Relaxed structures from a DFT study of gaseous ZnMe(OtBu); name: (tert-butoxo)(methyl)zinc

They can include metastable forms and fragments. An ion may have rearranged or come apart. Learned potentials proposed many of the starting structures.

The neutral form of ZnMe(OtBu) (5 C, 12 H, 1 O and 1 Zn atoms, singlet), relaxed in ωB97X-D3(BJ):
19
pbc="F F F"
Zn 1.061 -0.758 -1.424
C 1.567 -0.828 -3.281
H 1.819 -1.857 -3.581
H 0.744 -0.48 -3.926
H 2.444 -0.191 -3.477
C -1.659 -0.154 0.298
C -0.279 0.061 0.934
C -0.319 -0.321 2.418
C 0.15 1.526 0.778
O 0.674 -0.786 0.314
H -1.64 0.126 -0.771
H -1.946 -1.215 0.372
H -2.436 0.455 0.788
H -0.604 -1.378 2.525
H -1.041 0.298 2.975
H 0.678 -0.188 2.865
H 1.158 1.669 1.196
H -0.544 2.213 1.289
H 0.175 1.809 -0.29

The cation of ZnMe(OtBu) (5 C, 12 H, 1 O and 1 Zn atoms, charge +1, doublet), relaxed in ωB97X-D3(BJ):
19
pbc="F F F"
Zn 1.05 -1.475 -0.866
C 1.378 -2.66 -2.331
H 0.615 -2.513 -3.11
H 2.373 -2.459 -2.753
H 1.339 -3.701 -1.976
C -1.49 0.205 -0.05
C -0.264 0.579 0.779
C -0.541 0.825 2.264
C 0.422 1.906 0.168
O 0.776 -0.299 0.624
H -1.241 0.101 -1.12
H -1.917 -0.74 0.321
H -2.266 0.979 0.035
H -0.969 -0.085 2.708
H -1.265 1.645 2.375
H 0.383 1.082 2.799
H 1.32 2.165 0.74
H -0.357 2.674 0.29
H 0.654 1.769 -0.897

The anion of ZnMe(OtBu) (5 C, 12 H, 1 O and 1 Zn atoms, charge -1, doublet), relaxed in ωB97X-D3(BJ):
19
pbc="F F F"
Zn 1.49 -1.548 -1.076
C 1.232 -0.492 -2.803
H 1.46 -1.109 -3.688
H 0.201 -0.1 -2.91
H 1.923 0.374 -2.812
C -1.485 -0.353 0.092
C -0.171 -0.107 0.862
C -0.478 -0.062 2.371
C 0.42 1.251 0.43
O 0.734 -1.144 0.637
H -1.285 -0.385 -0.99
H -1.906 -1.328 0.39
H -2.24 0.432 0.285
H -0.891 -1.032 2.691
H -1.198 0.736 2.631
H 0.457 0.107 2.93
H 1.367 1.425 0.967
H -0.266 2.092 0.641
H 0.637 1.242 -0.65
